Relaxed point defects in LaGaO3 (Pnma)

Each is one defect in a periodic cell, named by the atoms that it adds and removes. Nearby atoms may have rearranged, and its site needn't be the most stable one. Unless it was free, the lattice is the bulk crystal's, which may come from another functional.

N in place of one O atom (Ga16La16NO47, charge -1), relaxed in r2SCAN:
80
Lattice="-11.0021 0 0 -5.501 7.7818 5.5227 -5.501 7.7818 -5.5227" pbc="T T T"
O -15.283 7.45 -4.269
O -9.765 7.483 -4.279
O -12.494 7.439 -3.996
O -7.029 7.49 -3.994
O -16.556 9.728 -3.152
O -11.047 9.728 -3.15
La -13.88 5.841 -2.799
La -8.374 5.819 -2.78
Ga -11.003 7.777 -2.761
Ga -5.507 7.781 -2.762
La -13.641 9.726 -2.778
La -8.136 9.729 -2.744
O -10.95 5.837 -2.367
O -5.455 5.842 -2.371
O -9.491 3.645 -1.564
O -3.977 3.603 -1.531
O -14.994 8.074 -1.519
O -9.485 8.077 -1.523
O -14.993 11.38 -1.518
O -9.486 11.377 -1.521
O -6.713 3.647 -1.27
O -12.232 3.595 -1.233
O -12.231 8.066 -1.235
O -6.741 8.079 -1.238
O -17.742 11.375 -1.236
O -12.232 11.389 -1.234
O -13.706 5.834 -0.397
O -8.207 5.829 -0.382
O -19.208 13.627 -0.382
O -13.706 13.622 -0.396
Ga -2.756 0.008 0.001
Ga -8.248 0.051 0.012
La -10.819 1.945 -0.035
La -5.44 1.944 -0.032
Ga -8.248 3.84 0.012
Ga -2.755 3.883 0.002
La -11.129 5.826 0.029
La -5.632 5.829 0.027
Ga -13.754 7.787 -0.004
Ga -8.255 7.781 0
La -16.367 9.724 -0.037
La -10.895 9.726 -0.035
Ga -13.755 11.668 -0.003
Ga -8.255 11.673 0
La -16.633 13.626 0.028
La -11.128 13.628 0.027
N -8.279 1.945 0.376
O -2.825 1.945 0.396
O -13.799 9.726 0.415
O -8.31 9.726 0.402
O -4.264 4.191 1.242
O -15.281 7.484 1.221
O -9.773 7.486 1.233
O -15.281 11.97 1.22
O -9.773 11.969 1.232
O -9.781 4.223 1.253
O -12.53 4.184 1.529
O -6.993 4.235 1.526
O -12.518 7.48 1.512
O -7.025 7.492 1.527
O -18.028 11.964 1.526
O -12.518 11.975 1.511
O -16.552 9.727 2.366
O -11.055 9.728 2.368
La -8.38 5.833 2.723
La -13.876 5.855 2.743
Ga -10.995 7.775 2.75
Ga -11.008 3.892 2.762
Ga -5.501 3.897 2.762
Ga -5.507 7.777 2.753
La -13.629 9.728 2.841
La -8.126 9.728 2.808
Ga -16.51 11.677 2.753
Ga -10.996 11.679 2.75
O -10.956 5.829 3.153
O -5.449 5.834 3.156
O -14.992 8.028 3.958
O -9.477 8.07 3.99
O -12.215 8.026 4.25
O -6.73 8.078 4.289

N in place of one O atom (Ga16La16NO47, charge +1, atomic moments summing to 1.5 μB), loosely relaxed in r2SCAN:
80
Lattice="-11.0021 0 0 -5.501 7.7818 5.5227 -5.501 7.7818 -5.5227" pbc="T T T"
O -15.271 7.474 -4.315
O -9.765 7.495 -4.272
O -12.519 7.496 -4.017
O -7.035 7.477 -4.007
O -16.515 9.72 -3.167
O -11.051 9.731 -3.156
Ga -5.494 3.891 -2.759
La -13.835 5.795 -2.839
La -8.385 5.829 -2.794
Ga -11.014 7.787 -2.772
Ga -5.531 7.77 -2.846
La -13.598 9.801 -2.787
Ga -10.99 11.674 -2.757
Ga -11.001 3.908 -2.748
La -8.131 9.737 -2.74
O -5.418 5.846 -2.365
O -10.975 5.852 -2.367
O -9.491 3.619 -1.513
O -3.987 3.59 -1.519
N -15.049 7.989 -1.468
O -9.501 8.083 -1.502
O -14.993 11.361 -1.509
O -9.49 11.37 -1.516
O -12.321 8.115 -1.291
O -17.746 11.38 -1.263
O -12.252 3.625 -1.249
O -6.731 3.615 -1.237
O -6.687 8.085 -1.244
O -12.241 11.374 -1.239
O -8.19 5.849 -0.389
O -13.728 5.863 -0.413
O -19.195 13.61 -0.385
O -13.719 13.613 -0.388
La -10.884 1.951 -0.059
La -5.375 1.941 -0.043
Ga -8.25 3.906 -0.006
Ga -2.755 3.897 -0.004
La -11.11 5.83 0.041
La -5.617 5.827 0.049
Ga -8.244 7.78 0.009
La -10.88 9.731 -0.029
Ga -13.756 11.67 0.005
Ga -8.251 11.669 -0.014
La -16.605 13.639 0.014
La -11.125 13.602 0.02
Ga -13.737 7.799 0.081
La -16.441 9.794 0.052
O -2.788 1.946 0.386
O -8.289 1.953 0.365
O -13.825 9.735 0.422
O -8.266 9.722 0.383
O -9.752 4.187 1.246
O -4.258 4.18 1.246
O -9.753 7.497 1.248
O -9.753 11.946 1.241
O -15.257 7.474 1.284
O -15.269 11.972 1.251
O -12.508 4.186 1.508
O -7.024 4.157 1.536
O -12.489 7.477 1.516
O -7 7.494 1.516
O -17.991 11.938 1.491
O -12.507 11.977 1.523
O -16.557 9.736 2.417
O -11.05 9.729 2.372
La -13.861 5.829 2.744
La -8.367 5.853 2.737
Ga -10.99 3.888 2.76
Ga -10.993 7.784 2.764
Ga -5.497 7.774 2.775
La -13.63 9.738 2.822
La -8.142 9.718 2.804
O -10.944 5.833 3.145
O -5.46 5.825 3.152
O -14.985 8.075 4.004
O -9.491 8.071 4.01
O -12.238 8.069 4.273
O -6.741 8.061 4.282
Ga -13.753 7.779 5.514
Ga -8.256 7.781 5.521

N in place of one O atom (Ga16La16NO47, charge +3), loosely relaxed in r2SCAN:
80
Lattice="-11.0021 0 0 -5.501 7.7818 5.5227 -5.501 7.7818 -5.5227" pbc="T T T"
O -15.273 7.526 -4.256
O -9.774 7.491 -4.31
O -12.517 7.54 -4.051
O -7.082 7.469 -4.001
O -11.049 9.739 -3.169
O -16.439 9.672 -3.093
La -13.846 5.716 -3.036
Ga -5.617 7.74 -2.866
Ga -10.997 7.779 -2.852
Ga -11.024 3.912 -2.751
Ga -5.505 3.921 -2.753
La -8.443 5.826 -2.798
La -13.659 9.812 -2.845
Ga -11.024 11.67 -2.756
La -8.182 9.694 -2.716
O -11.019 5.852 -2.411
O -5.318 5.9 -2.354
O -3.995 3.618 -1.509
O -9.553 3.687 -1.452
O -9.525 8.059 -1.517
O -15.043 11.341 -1.457
O -9.524 11.378 -1.538
O -17.83 11.415 -1.369
O -12.311 3.625 -1.278
N -13.622 7.495 -1.274
O -12.265 8.069 -1.31
O -6.755 3.688 -1.227
O -6.597 8.063 -1.207
O -12.282 11.334 -1.23
O -13.545 6.129 -0.744
O -13.726 13.621 -0.405
O -8.24 5.864 -0.344
O -19.245 13.598 -0.318
Ga -8.282 11.65 -0.057
La -5.399 1.931 -0.047
La -10.913 1.954 -0.041
Ga -2.764 3.753 0.001
Ga -8.275 3.932 0.026
La -11.05 5.813 0.021
La -5.685 5.801 0.027
Ga -8.262 7.782 0.008
La -10.871 9.777 0.017
Ga -13.772 11.712 0.013
La -16.593 13.644 -0.014
La -11.16 13.611 0.007
La -16.564 9.891 0.078
O -8.303 1.968 0.301
O -8.267 9.712 0.311
O -2.806 1.901 0.414
Ga -13.861 8.03 0.51
O -13.888 9.838 0.545
O -4.214 4.24 1.213
O -15.396 7.42 1.235
O -9.805 7.556 1.233
O -9.789 11.862 1.205
O -9.739 4.144 1.296
O -15.263 12.018 1.282
O -12.494 4.209 1.408
O -17.938 11.825 1.375
O -7.036 4.131 1.541
O -12.498 12.035 1.537
O -12.509 7.414 1.557
O -7.065 7.535 1.557
O -11.109 9.745 2.416
O -16.542 9.734 2.45
La -8.388 5.864 2.739
Ga -10.997 3.884 2.757
La -13.869 5.746 2.804
Ga -11.012 7.793 2.776
Ga -5.535 7.774 2.796
La -8.16 9.701 2.778
La -13.644 9.845 2.984
O -10.954 5.831 3.122
O -5.49 5.814 3.154
O -14.992 8.047 3.997
O -9.497 8.073 3.997
O -12.248 8.056 4.281
O -6.742 8.065 4.311
Ga -13.767 7.781 5.507
Ga -8.272 7.769 5.504

N in place of one O atom (Ga16La16NO47, atomic moments summing to 0.7 μB), relaxed in r2SCAN:
80
Lattice="-11.0021 0 0 -5.501 7.7818 5.5227 -5.501 7.7818 -5.5227" pbc="T T T"
Ga -8.251 7.776 -5.519
O -15.274 7.478 -4.277
O -9.761 7.488 -4.277
O -12.505 7.433 -3.989
O -7.016 7.482 -4.004
O -16.556 9.724 -3.169
O -11.055 9.725 -3.149
La -13.876 5.826 -2.791
La -8.374 5.828 -2.792
Ga -11.001 7.77 -2.759
Ga -5.502 7.783 -2.763
Ga -16.505 11.666 -2.764
La -13.595 9.725 -2.692
La -8.129 9.724 -2.725
O -10.951 5.833 -2.359
O -5.463 5.829 -2.367
O -9.498 3.621 -1.543
O -3.991 3.596 -1.515
O -14.985 8.073 -1.526
O -9.491 8.074 -1.517
O -14.988 11.374 -1.525
O -9.491 11.374 -1.516
O -12.249 3.592 -1.248
O -6.744 3.579 -1.24
O -12.241 8.083 -1.24
O -6.738 8.074 -1.244
O -17.741 11.374 -1.244
O -12.242 11.367 -1.24
O -13.7 5.835 -0.391
O -8.208 5.836 -0.391
O -19.207 13.613 -0.392
O -13.701 13.614 -0.391
La -10.892 1.942 -0.062
La -5.362 1.943 -0.024
Ga -8.259 3.902 0.01
Ga -2.75 3.89 0.003
La -11.124 5.835 0.037
La -5.626 5.831 0.034
Ga -13.756 7.777 0.001
Ga -8.253 7.78 0
La -16.387 9.724 -0.032
La -10.872 9.724 -0.028
Ga -13.758 11.67 0
Ga -8.253 11.668 0
La -16.625 13.618 0.034
La -11.123 13.615 0.037
Ga -19.262 15.544 0.01
N -8.253 1.942 0.354
O -2.793 1.941 0.393
O -13.808 9.723 0.386
O -8.299 9.723 0.392
O -9.773 4.186 1.245
O -4.259 4.18 1.245
O -15.274 7.485 1.23
O -9.768 7.488 1.245
O -15.274 11.964 1.229
O -9.768 11.961 1.244
O -12.517 4.185 1.518
O -7.003 4.234 1.531
O -12.522 7.492 1.524
O -7.018 7.488 1.52
O -18.019 11.961 1.518
O -12.521 11.958 1.519
O -16.552 9.724 2.371
O -11.05 9.725 2.368
La -13.876 5.838 2.73
La -8.376 5.838 2.733
Ga -5.5 3.896 2.763
Ga -11.005 7.784 2.763
Ga -5.505 7.772 2.755
La -13.651 9.725 2.789
La -8.136 9.725 2.789
Ga -16.507 11.675 2.755
Ga -11.007 11.665 2.762
O -10.965 5.837 3.155
O -5.451 5.832 3.164
O -14.999 8.046 3.978
O -9.492 8.071 4.007
O -12.246 8.09 4.284
O -6.748 8.074 4.274

N in place of one O atom (Ga16La16NO47, charge +2, atomic moments summing to 0.7 μB), loosely relaxed in r2SCAN:
80
Lattice="-11.0021 0 0 -5.501 7.7818 5.5227 -5.501 7.7818 -5.5227" pbc="T T T"
O -15.288 7.433 -4.415
O -9.812 7.517 -4.309
O -12.568 7.512 -4
O -7.15 7.536 -3.896
O -16.564 9.697 -3.228
Ga -5.503 7.743 -3.054
O -11.047 9.716 -3.14
La -13.847 5.774 -2.837
La -8.419 5.806 -2.818
Ga -11.032 7.792 -2.77
La -13.641 9.775 -2.777
La -8.225 9.815 -2.836
Ga -11.02 11.653 -2.751
Ga -11.018 3.952 -2.716
O -5.423 5.84 -2.452
O -11.004 5.881 -2.364
O -4.026 3.607 -1.504
O -9.497 3.686 -1.506
O -9.397 8.084 -1.537
O -15.022 11.388 -1.508
O -9.55 11.365 -1.47
N -15.214 8.028 -1.417
O -12.292 3.667 -1.274
O -12.333 8.116 -1.273
O -17.789 11.386 -1.323
O -12.282 11.358 -1.259
O -6.751 3.62 -1.24
O -16.58 7.98 -1.081
O -13.779 5.87 -0.409
O -8.055 5.928 -0.438
O -19.202 13.599 -0.378
O -13.71 13.613 -0.355
La -10.891 1.978 -0.121
La -5.397 1.932 -0.049
Ga -8.254 3.921 -0.007
Ga -2.774 3.904 -0.02
La -10.938 9.73 -0.024
Ga -13.757 11.67 0.004
Ga -8.259 11.653 -0.038
La -11.122 13.516 -0.034
La -16.638 13.679 -0.004
La -5.563 5.741 0.069
La -11.199 5.824 0.053
Ga -8.362 7.748 0.109
Ga -13.795 7.823 0.079
La -16.457 10.006 0.199
O -2.804 1.945 0.313
O -8.123 9.651 0.31
O -8.33 1.955 0.354
O -13.833 9.754 0.449
O -9.743 4.23 1.235
O -9.83 7.486 1.238
O -9.719 11.862 1.247
O -4.227 4.103 1.3
O -15.257 7.445 1.319
O -15.278 11.981 1.266
O -7.029 4.131 1.523
O -12.51 4.187 1.47
O -12.524 7.496 1.516
O -7.031 7.491 1.525
O -17.966 11.906 1.455
O -12.497 11.955 1.493
O -11.057 9.719 2.387
O -16.563 9.75 2.526
Ga -11.007 3.873 2.734
La -13.858 5.837 2.749
La -8.376 5.828 2.766
Ga -11.022 7.778 2.766
Ga -5.507 7.756 2.769
La -13.624 9.747 2.835
La -8.163 9.724 2.814
Ga -11.015 11.678 2.753
O -10.978 5.831 3.129
O -5.482 5.798 3.127
O -9.483 8.04 3.978
O -14.97 8.055 3.978
O -6.723 8.02 4.318
O -12.233 8.054 4.286
Ga -13.756 7.783 5.493
Ga -8.267 7.775 5.513
